Relaxed surfaces of Ac3Mg2Au3In (Amm2)

Miller indices refer to the conventional cell with roughly a = 4.4 Å, b = 13.9 Å, c = 8.1 Å. A slab's termination, or an adsorbate's site, needn't be the most stable one. Unless it was free, the lattice is the bulk crystal's, which may come from another functional.

A (001) slab with H added as an adsorbate (Ac12Au12HIn4Mg8), relaxed in HSE06+D4 with the first 18 atoms held:
37
Lattice="8.7238 0 0 0 13.9377 0 0 0 22.6715" pbc="T T F"
Mg 2.181 5.347 6.744
Mg 6.543 5.347 6.744
Mg 2.181 8.59 6.744
Mg 6.543 8.59 6.744
Au 0 6.969 7.496
Au 4.362 6.969 7.496
Au 2.181 2.431 7.857
Au 6.543 2.431 7.857
Au 2.181 11.507 7.857
Au 6.543 11.507 7.857
Ac 0 0 8.15
Ac 4.362 0 8.15
Ac 0 4.111 9.291
Ac 4.362 4.111 9.291
Ac 0 9.826 9.291
Ac 4.362 9.826 9.291
In 2.181 6.969 9.459
In 6.543 6.969 9.459
Mg 2.181 1.582 10.549
Mg 2.181 12.347 10.538
Mg 6.543 1.565 10.576
Mg 6.543 12.381 10.573
Au 0.037 0.011 11.297
Au 4.325 0.011 11.297
Au 2.181 4.587 11.586
Au 6.543 4.605 11.588
Au 2.181 9.403 11.619
Au 6.543 9.351 11.598
Ac 4.37 6.975 12.167
Ac 8.716 6.975 12.167
Ac 4.381 2.708 13.076
Ac 8.705 2.708 13.076
Ac 4.411 11.219 13.077
Ac 8.675 11.219 13.077
In 2.181 13.793 13.341
In 6.543 0.001 13.358
H 2.181 1.719 13.921

A (001) slab with CO added as an adsorbate (Ac12Au12CIn4Mg8O), relaxed in HSE06+D4 with the first 18 atoms held:
38
Lattice="8.7238 0 0 0 13.9377 0 0 0 22.6715" pbc="T T F"
Mg 2.181 5.347 6.744
Mg 6.543 5.347 6.744
Mg 2.181 8.59 6.744
Mg 6.543 8.59 6.744
Au 0 6.969 7.496
Au 4.362 6.969 7.496
Au 2.181 2.431 7.857
Au 6.543 2.431 7.857
Au 2.181 11.507 7.857
Au 6.543 11.507 7.857
Ac 0 0 8.15
Ac 4.362 0 8.15
Ac 0 4.111 9.291
Ac 4.362 4.111 9.291
Ac 0 9.826 9.291
Ac 4.362 9.826 9.291
In 2.181 6.969 9.459
In 6.543 6.969 9.459
Mg 2.206 1.611 10.586
Mg 2.188 12.374 10.559
Mg 6.558 12.382 10.569
Mg 6.55 1.694 10.683
Au 0.018 0.094 11.258
Au 4.381 0.064 11.258
Au 2.107 4.728 11.258
Au 6.533 4.586 11.551
Au 2.183 9.339 11.605
Au 6.552 9.358 11.624
Ac 4.377 6.906 12.347
Ac 8.691 6.953 12.28
Ac 0.013 11.259 13.049
Ac 4.384 11.238 13.052
Ac 0.211 2.911 13.221
In 2.215 0.029 13.272
In 6.563 0.045 13.271
Ac 4.277 2.882 13.269
C 2.148 4.526 13.522
O 3.255 5.204 13.827

A (001) slab with CO added as an adsorbate (Ac12Au12CIn4Mg8O), relaxed in HSE06+D4 with the first 18 atoms held:
38
Lattice="8.7238 0 0 0 13.9377 0 0 0 22.6715" pbc="T T F"
Mg 2.181 5.347 6.744
Mg 6.543 5.347 6.744
Mg 2.181 8.59 6.744
Mg 6.543 8.59 6.744
Au 0 6.969 7.496
Au 4.362 6.969 7.496
Au 2.181 2.431 7.857
Au 6.543 2.431 7.857
Au 2.181 11.507 7.857
Au 6.543 11.507 7.857
Ac 0 0 8.15
Ac 4.362 0 8.15
Ac 0 4.111 9.291
Ac 4.362 4.111 9.291
Ac 0 9.826 9.291
Ac 4.362 9.826 9.291
In 2.181 6.969 9.459
In 6.543 6.969 9.459
Mg 2.199 1.543 10.565
Mg 6.551 1.555 10.563
Mg 6.57 12.275 10.588
Mg 2.186 12.245 10.672
Au 4.384 13.839 11.242
Au 0.023 13.852 11.243
Au 6.558 9.29 11.255
Au 6.535 4.535 11.583
Au 2.2 4.56 11.594
Au 2.241 9.324 11.573
Ac 4.381 6.963 12.232
Ac 8.55 7.099 12.454
Ac 0.035 2.687 13.036
Ac 4.36 2.656 13.045
Ac 4.548 11.083 13.205
In 6.585 13.912 13.247
Ac 8.613 11.006 13.277
In 2.193 13.858 13.286
C 6.972 8.873 13.433
O 6.517 9.921 14.156
